Relaxed structures: In0.375Ga0.625As0.6875Sb0.3125/In0.125Al0.875Sb on InAs(001)

Each layer is strained to the substrate's lattice, and an alloy is one quasirandom cell.

A superlattice of the two layers (Al20As15Ga15In13Sb33), relaxed in r2SCAN:
96
Lattice="8.6069 0 0 0 8.6069 0 0 0 36.4514" pbc="T T T"
Ga 0.014 4.403 0.545
Ga 4.297 4.353 0.646
Ga 4.388 8.532 0.711
In 8.519 8.515 0.695
Sb 2.119 4.433 2.115
Sb 6.493 4.397 2.084
Sb 2.238 8.476 2.231
As 6.363 8.466 2.214
In 6.502 2.078 3.637
In 2.066 2.185 3.723
Ga 6.436 6.479 3.714
Ga 2.167 6.418 3.828
As 4.323 6.358 5.134
As 8.584 6.468 5.081
As 8.567 2.131 5.242
Sb 4.31 2.25 5.313
In 8.584 4.343 6.675
Ga 4.318 4.455 6.713
In 4.306 8.464 6.716
In 8.603 8.561 6.705
As 2.264 4.352 8.114
As 6.337 4.351 8.122
As 2.162 8.574 8.218
As 6.445 8.574 8.224
Ga 2.283 2.17 9.445
Ga 6.331 2.184 9.428
Ga 2.185 6.445 9.507
Ga 6.424 6.431 9.494
As 8.594 6.377 10.725
Sb 8.597 2.251 10.806
As 4.325 2.131 10.897
As 4.32 6.471 10.853
Ga 4.311 4.334 12.157
Ga 8.603 4.467 12.224
In 8.507 8.474 12.289
Ga 4.38 8.559 12.277
Sb 2.171 4.419 13.689
Sb 6.436 4.408 13.701
Sb 2.228 8.511 13.805
As 6.354 8.476 13.804
In 6.489 2.081 15.235
In 2.082 2.198 15.33
Ga 6.392 6.496 15.315
Ga 2.194 6.429 15.374
As 8.599 6.383 16.617
As 8.564 2.236 16.836
As 4.293 6.456 16.773
Sb 4.316 2.159 16.96
Al 8.595 4.369 18.099
In 0.02 8.547 18.167
Al 4.306 4.469 18.266
Al 4.277 8.452 18.252
Sb 6.497 4.445 19.721
Sb 2.105 4.352 19.754
Sb 6.391 8.479 19.799
Sb 2.211 8.572 19.881
Al 2.156 2.188 21.327
In 6.449 2.178 21.326
Al 2.129 6.428 21.411
Al 6.475 6.439 21.434
Sb 4.298 6.439 22.946
Sb 0.082 2.157 22.974
Sb 4.22 2.164 22.98
Sb 0.005 6.454 22.989
Al 0.014 0.006 24.523
Al 0.012 4.3 24.529
Al 4.296 4.308 24.508
Al 4.292 8.598 24.501
Sb 6.453 0.003 26.063
Sb 2.169 4.306 26.066
Sb 6.443 4.297 26.052
Sb 2.158 8.602 26.077
Al 2.169 2.158 27.61
Al 6.444 2.159 27.617
Al 2.169 6.446 27.609
Al 6.443 6.443 27.616
Sb 0.009 2.232 29.131
Sb 0.017 6.368 29.124
Sb 4.302 2.142 29.185
Sb 4.292 6.458 29.186
Al 4.288 -0.001 30.746
Al 4.28 4.297 30.725
Al 0.041 4.303 30.771
In 0.028 8.601 30.768
Sb 6.441 4.36 32.229
Sb 6.365 8.544 32.346
Sb 2.254 0.022 32.432
Sb 2.188 4.277 32.366
Al 2.208 6.445 33.912
Al 6.41 6.414 33.873
Al 2.203 2.157 34.003
In 6.434 2.188 33.96
Sb 8.595 6.411 35.335
Sb 4.328 6.449 35.51
Sb 0.078 2.208 35.57
Sb 4.257 2.134 35.686
